Relaxed structures: Fm-3m LiF(100) on F-43m AlAs(110)

6 cells of LiF(100) on 2 of AlAs(110), with [011] along [001]; the film is strained by +1.0% and −4.8% in the plane and +1.4% along its normal. The learned potential PET-MAD placed the film on the substrate, for up to three pairs of terminations. DFT then relaxed up to 6 Å on each side of the interface, with the rest of the substrate held and the rest of the film rigid, and the same atoms of each slab alone.

The interface (18 Al, 18 As, 54 F and 54 Li atoms), relaxed in r2SCAN+rVV10:
144
Lattice="0 5.6672 0 -8.0146 0 0 0 0 50.4" pbc="T T F"
As -6.015 4.08 7.617
As -2.008 4.08 7.617
Al -4.011 5.238 8.297
Al -0.003 5.238 8.297
Al -6.01 2.849 9.739
Al -2.003 2.849 9.739
As -4.008 1.425 9.852
As -0.001 1.425 9.852
As -6.01 4.222 11.816
As -2.003 4.222 11.816
Al -8.013 5.653 11.855
Al -4.006 5.653 11.855
As -4.007 1.417 13.838
As 0 1.417 13.838
Al -6.011 2.834 13.838
Al -2.004 2.834 13.838
Al -4.007 0 15.842
Al 0 0 15.842
As -6.011 4.25 15.842
As -2.004 4.25 15.842
As -4.007 1.417 17.846
As 0 1.417 17.846
Al -6.011 2.834 17.846
Al -2.004 2.834 17.846
As -6.011 4.264 19.834
Al -3.993 5.666 19.846
Al -0.016 5.666 19.846
As -2.005 4.227 19.866
Al -6.012 2.82 21.805
As -4.001 1.431 21.85
As -0.009 1.43 21.851
Al -2.005 2.871 21.924
Al -7.966 5.515 23.699
Al -4.059 5.515 23.699
As -6.013 4.084 23.859
As -2.005 4.216 23.964
F -7.651 0.705 25.281
F -4.375 0.704 25.282
Li -6.016 1.952 25.466
Li -3.188 4.163 26.429
Li -0.822 4.162 26.431
Li -6.012 4.116 26.546
Li -3.304 1.541 26.602
Li -0.711 1.539 26.602
F -7.396 2.964 26.681
F -4.629 2.964 26.681
F -2.005 0.043 26.759
F -2.006 2.823 26.854
F -6.013 4.45 28.497
Li -7.341 2.897 28.605
Li -4.686 2.898 28.605
Li -2.006 0.047 28.66
F -3.378 1.454 28.703
F -0.634 1.454 28.703
Li -2.007 2.904 28.728
F -3.377 4.344 28.732
F -0.635 4.344 28.732
F -6.013 1.486 28.761
Li -7.34 0.101 28.874
Li -4.686 0.101 28.873
F -2.006 0.08 30.747
Li -6.014 1.529 30.739
Li -3.341 1.499 30.734
Li -0.674 1.499 30.733
F -7.342 2.927 30.735
F -4.685 2.927 30.735
F -2.006 2.903 30.732
Li -3.336 4.323 30.73
Li -0.678 4.322 30.73
F -7.337 0.072 30.767
F -4.691 0.072 30.767
Li -6.014 4.312 30.798
Li -7.35 0.08 32.763
Li -4.678 0.08 32.763
Li -2.007 0.08 32.763
F -6.014 1.496 32.763
F -3.342 1.496 32.763
F -0.671 1.496 32.763
Li -7.35 2.913 32.763
Li -4.678 2.913 32.763
Li -2.007 2.913 32.763
F -6.014 4.33 32.763
F -3.342 4.33 32.763
F -0.671 4.33 32.763
F -7.35 0.08 34.774
F -4.678 0.08 34.774
F -2.007 0.08 34.774
Li -6.014 1.496 34.774
Li -3.342 1.496 34.774
Li -0.671 1.496 34.774
F -7.35 2.913 34.774
F -4.678 2.913 34.774
F -2.007 2.913 34.774
Li -6.014 4.33 34.774
Li -3.342 4.33 34.774
Li -0.671 4.33 34.774
Li -7.35 0.08 36.784
Li -4.678 0.08 36.784
Li -2.007 0.08 36.784
F -6.014 1.496 36.784
F -3.342 1.496 36.784
F -0.671 1.496 36.784
Li -7.35 2.913 36.784
Li -4.678 2.913 36.784
Li -2.007 2.913 36.784
F -6.014 4.33 36.784
F -3.342 4.33 36.784
F -0.671 4.33 36.784
F -7.35 0.08 38.795
F -4.678 0.08 38.795
F -2.007 0.08 38.795
Li -6.014 1.496 38.795
Li -3.342 1.496 38.795
Li -0.671 1.496 38.795
F -7.35 2.913 38.795
F -4.678 2.913 38.795
F -2.007 2.913 38.795
Li -6.014 4.33 38.795
Li -3.342 4.33 38.795
Li -0.671 4.33 38.795
Li -7.346 0.08 40.814
Li -4.674 0.08 40.814
Li -2.002 0.08 40.814
F -6.011 1.496 40.808
F -3.339 1.496 40.808
F -0.667 1.496 40.808
Li -7.346 2.914 40.814
Li -4.674 2.914 40.814
Li -2.002 2.914 40.814
F -6.011 4.33 40.808
F -3.339 4.33 40.808
F -0.667 4.33 40.808
Li -6.011 1.494 42.77
Li -3.34 1.494 42.77
Li -0.668 1.494 42.77
Li -6.011 4.328 42.77
Li -3.34 4.328 42.77
Li -0.668 4.328 42.77
F -7.345 0.079 42.852
F -4.673 0.079 42.852
F -2.002 0.079 42.852
F -7.345 2.913 42.852
F -4.673 2.913 42.852
F -2.002 2.913 42.852

The strained slab of Fm-3m LiF(100) alone (54 F and 54 Li atoms), relaxed in r2SCAN+rVV10:
108
Lattice="0 5.6672 0 -8.0146 0 0 0 0 30.24" pbc="T T F"
F -7.349 0.082 7.052
F -4.677 0.082 7.052
F -2.005 0.082 7.051
Li -6.013 1.5 7.112
Li -3.341 1.499 7.109
Li -0.67 1.499 7.109
F -7.349 2.916 7.051
F -4.677 2.916 7.052
F -2.005 2.916 7.051
Li -6.013 4.333 7.111
Li -3.341 4.332 7.11
Li -0.67 4.332 7.11
Li -7.35 0.083 9.075
Li -4.677 0.083 9.075
Li -2.006 0.083 9.075
F -6.013 1.5 9.086
F -3.342 1.499 9.086
F -0.67 1.499 9.086
Li -7.35 2.916 9.075
Li -4.677 2.916 9.075
Li -2.006 2.916 9.076
F -6.013 4.333 9.086
F -3.342 4.333 9.086
F -0.67 4.333 9.086
F -7.35 0.083 11.098
F -4.678 0.083 11.098
F -2.007 0.083 11.098
Li -6.014 1.5 11.098
Li -3.343 1.5 11.098
Li -0.671 1.5 11.098
F -7.35 2.917 11.098
F -4.678 2.917 11.098
F -2.007 2.917 11.098
Li -6.014 4.334 11.097
Li -3.343 4.334 11.098
Li -0.671 4.334 11.098
Li -7.351 0.084 13.11
Li -4.679 0.084 13.11
Li -2.008 0.084 13.11
F -6.015 1.501 13.11
F -3.344 1.501 13.11
F -0.672 1.501 13.11
Li -7.351 2.918 13.11
Li -4.679 2.918 13.11
Li -2.008 2.918 13.11
F -6.015 4.334 13.11
F -3.344 4.334 13.11
F -0.672 4.334 13.11
F -7.351 0.084 15.121
F -4.679 0.084 15.121
F -2.008 0.084 15.121
Li -6.015 1.501 15.121
Li -3.344 1.501 15.121
Li -0.672 1.501 15.121
F -7.351 2.918 15.121
F -4.679 2.918 15.121
F -2.008 2.918 15.121
Li -6.015 4.334 15.121
Li -3.344 4.334 15.121
Li -0.672 4.334 15.121
Li -7.351 0.084 17.132
Li -4.679 0.084 17.132
Li -2.008 0.084 17.132
F -6.015 1.501 17.132
F -3.344 1.501 17.132
F -0.672 1.501 17.132
Li -7.351 2.918 17.132
Li -4.679 2.918 17.132
Li -2.008 2.918 17.132
F -6.015 4.334 17.132
F -3.344 4.334 17.132
F -0.672 4.334 17.132
F -7.351 0.084 19.143
F -4.679 0.084 19.143
F -2.008 0.084 19.143
Li -6.015 1.501 19.143
Li -3.344 1.501 19.143
Li -0.672 1.501 19.143
F -7.351 2.918 19.143
F -4.679 2.918 19.143
F -2.008 2.918 19.143
Li -6.015 4.334 19.143
Li -3.344 4.334 19.143
Li -0.672 4.334 19.143
Li -7.347 0.085 21.162
Li -4.675 0.085 21.162
Li -2.004 0.085 21.162
F -6.012 1.5 21.156
F -3.34 1.5 21.156
F -0.669 1.5 21.156
Li -7.347 2.919 21.162
Li -4.675 2.919 21.162
Li -2.004 2.919 21.162
F -6.012 4.334 21.156
F -3.34 4.334 21.156
F -0.669 4.334 21.156
Li -6.012 1.499 23.118
Li -3.341 1.499 23.118
Li -0.669 1.499 23.118
Li -6.012 4.332 23.118
Li -3.341 4.332 23.118
Li -0.669 4.332 23.118
F -7.346 0.084 23.2
F -4.675 0.084 23.2
F -2.003 0.084 23.2
F -7.346 2.917 23.2
F -4.675 2.917 23.2
F -2.003 2.917 23.2
